Relaxed point defects in SrCaO2 (P4/mmm)

Each is one defect in a periodic cell, named by the atoms that it adds and removes. Nearby atoms may have rearranged, and its site needn't be the most stable one. Unless it was free, the lattice is the bulk crystal's, which may come from another functional.

One O vacancy (Ca16O31Sr16, charge +2), relaxed in r2SCAN:
63
Lattice="-7.0676 -7.0676 0 7.0676 -7.0676 0 0 -7.0676 9.986" pbc="T T T"
Sr 0.002 -10.607 0.004
Sr -3.538 -7.068 0.003
Sr 3.543 -7.068 0.003
Sr 0.003 -3.529 0.003
O -1.74 -12.392 0.122
O 1.746 -12.391 0.114
O -5.321 -8.813 0.123
O 5.328 -8.812 0.115
Ca -1.932 -12.2 2.495
Ca 1.936 -12.201 2.494
O -3.532 -10.603 2.495
O 0.002 -10.612 2.495
O 3.536 -10.602 2.493
Ca -5.129 -9.004 2.496
Ca 5.134 -9.005 2.494
Ca -1.732 -8.802 2.497
Ca 1.737 -8.8 2.493
O -3.543 -7.068 2.495
O 0.002 -7.068 2.494
O 3.549 -7.067 2.494
Ca -1.731 -5.334 2.493
Ca 1.736 -5.336 2.497
O 0.003 -3.523 2.494
O -1.741 -12.392 4.874
O 1.745 -12.392 4.868
O -5.32 -8.811 4.875
O 5.325 -8.811 4.867
Sr -3.526 -14.135 4.986
O -5.295 -12.364 5.001
O 5.302 -12.364 5.007
Sr -7.065 -10.594 4.986
Sr -3.53 -10.601 5.023
Sr 0.002 -10.608 4.987
Sr 3.536 -10.603 5.021
O -1.766 -8.837 5
O 1.772 -8.837 5.006
Sr -3.536 -7.067 4.986
Sr 0.004 -7.067 4.999
Sr 0.002 -14.136 5.114
Ca -5.291 -12.364 7.447
Ca 5.296 -12.363 7.444
Ca -1.768 -8.839 7.447
Ca 1.773 -8.838 7.444
O 0.002 -17.672 7.488
Ca -1.767 -15.909 7.532
Ca 1.771 -15.909 7.529
O -3.531 -14.137 7.487
O 0.002 -14.135 7.477
O 3.535 -14.138 7.487
Ca -1.771 -12.365 7.529
Ca 1.776 -12.364 7.534
O -3.531 -10.6 7.487
O 0.002 -10.603 7.488
O 3.535 -10.6 7.487
O 0.002 -7.066 7.498
Sr 0.003 -7.068 9.86
O -1.768 -15.906 9.968
O 1.773 -15.906 9.975
Sr 0.003 -14.137 9.976
O -1.767 -12.367 9.976
O 1.773 -12.367 9.969
Sr -3.531 -10.603 9.951
Sr 3.537 -10.602 9.953

One O vacancy (Ca16O31Sr16), relaxed in r2SCAN:
63
Lattice="-7.0676 -7.0676 0 7.0676 -7.0676 0 0 -7.0676 9.986" pbc="T T T"
Sr 0.003 -10.606 0.002
Sr -3.534 -7.067 0
Sr 3.539 -7.069 -0.001
Sr 0.002 -3.53 0.001
Ca -1.838 -12.297 2.489
Ca 1.844 -12.293 2.499
O -3.53 -10.604 2.495
O 3.537 -10.602 2.493
O 0.001 -10.549 2.495
Ca -5.219 -8.91 2.492
Ca 5.226 -8.907 2.503
Ca -1.742 -8.811 2.497
Ca 1.747 -8.813 2.493
O -3.48 -7.07 2.494
O 0.003 -7.068 2.493
O 3.484 -7.067 2.494
Ca -1.742 -5.324 2.494
Ca 1.747 -5.323 2.497
O 0.003 -3.588 2.494
Sr -3.528 -14.136 4.99
Sr 0.001 -14.135 5.004
O -5.298 -12.369 4.994
O -1.771 -12.362 5.01
O 1.775 -12.363 4.991
O 5.305 -12.368 5.001
Sr -7.064 -10.598 4.988
Sr -3.532 -10.601 5.011
Sr 0.002 -10.605 4.988
Sr 3.535 -10.602 5.012
O -5.293 -8.84 5.008
O -1.764 -8.836 4.992
O 1.769 -8.835 5.001
O 5.298 -8.842 4.987
Sr -3.534 -7.069 4.989
Sr 0.003 -7.069 5.001
O 0 -17.669 7.487
Ca -1.764 -15.902 7.492
Ca 1.768 -15.902 7.485
O -3.531 -14.138 7.488
O 0.002 -14.136 7.485
O 3.535 -14.133 7.487
Ca -5.299 -12.37 7.49
Ca -1.764 -12.369 7.485
Ca 1.768 -12.369 7.49
Ca 5.304 -12.37 7.486
O -3.533 -10.603 7.487
O 0.004 -10.602 7.487
O 3.537 -10.6 7.49
Ca -1.764 -8.834 7.491
Ca 1.769 -8.834 7.486
O 0.003 -7.068 7.49
O -1.763 -15.902 9.972
O 1.769 -15.903 9.983
Sr 0.003 -14.136 9.974
O -5.292 -12.364 9.969
O -1.763 -12.369 9.983
O 1.769 -12.368 9.973
O 5.296 -12.363 9.985
Sr -3.531 -10.603 9.963
Sr 3.537 -10.601 9.964
O -1.771 -8.842 9.963
O 1.776 -8.84 9.982
Sr 0.001 -7.068 9.972

One O vacancy (Ca16O31Sr16, charge +1, atomic moments summing to 0.2 μB), loosely relaxed in r2SCAN:
63
Lattice="-7.0676 -7.0676 0 7.0676 -7.0676 0 0 -7.0676 9.986" pbc="T T T"
O 0.018 -14.117 2.492
Ca -1.754 -12.366 2.493
O -3.524 -10.591 2.49
O 0.021 -10.621 2.491
O 3.515 -10.621 2.492
Ca -5.3 -8.82 2.491
Ca -1.767 -8.833 2.506
Ca 1.768 -8.845 2.492
Ca 5.3 -8.834 2.506
O -0.009 -7.076 2.489
O 3.544 -7.076 2.489
O -3.551 -7.049 2.492
Ca -1.778 -5.298 2.492
Ca 1.768 -5.299 2.492
O -0.009 -3.523 2.489
Ca 1.767 -12.368 2.657
Sr -0.005 -14.14 5.013
O -1.766 -12.367 4.992
O 1.769 -12.366 4.996
Sr -3.526 -10.592 4.97
Sr -0.007 -10.593 5.012
Sr 3.543 -10.592 5.012
O -5.3 -8.833 4.992
O -1.765 -8.833 4.986
O 1.768 -8.833 4.992
O 5.301 -8.831 4.987
Sr -3.526 -7.074 5.013
Sr -0.006 -7.072 4.969
Sr 3.54 -7.071 4.968
O -1.766 -5.299 4.992
O 1.767 -5.298 4.978
Sr -0.007 -3.524 4.969
Ca -5.299 -12.369 7.315
O 0.025 -17.689 7.489
Ca -1.765 -15.902 7.465
Ca 1.768 -15.911 7.482
O -3.547 -14.117 7.488
O -0.01 -14.143 7.493
O 3.545 -14.141 7.492
Ca -1.778 -12.364 7.481
Ca 1.766 -12.366 7.484
Ca 5.313 -12.364 7.482
O -3.554 -10.62 7.49
O -0.008 -10.589 7.492
O 3.543 -10.59 7.492
Ca -1.768 -8.832 7.465
Ca 1.768 -8.817 7.481
O 0.018 -7.047 7.489
O -1.739 -19.435 9.984
Sr -0.041 -17.628 9.983
O -5.3 -15.872 9.984
O -1.768 -15.898 9.979
O 1.767 -15.93 9.985
Sr -3.498 -14.169 9.983
Sr 0.013 -14.122 9.984
Sr 3.523 -14.123 9.983
O -1.794 -12.367 9.985
O 1.768 -12.367 9.981
Sr -3.492 -10.56 9.983
Sr 0.012 -10.612 9.983
Sr 3.524 -10.611 9.984
O -1.764 -8.832 9.979
Sr -0.036 -7.102 9.983
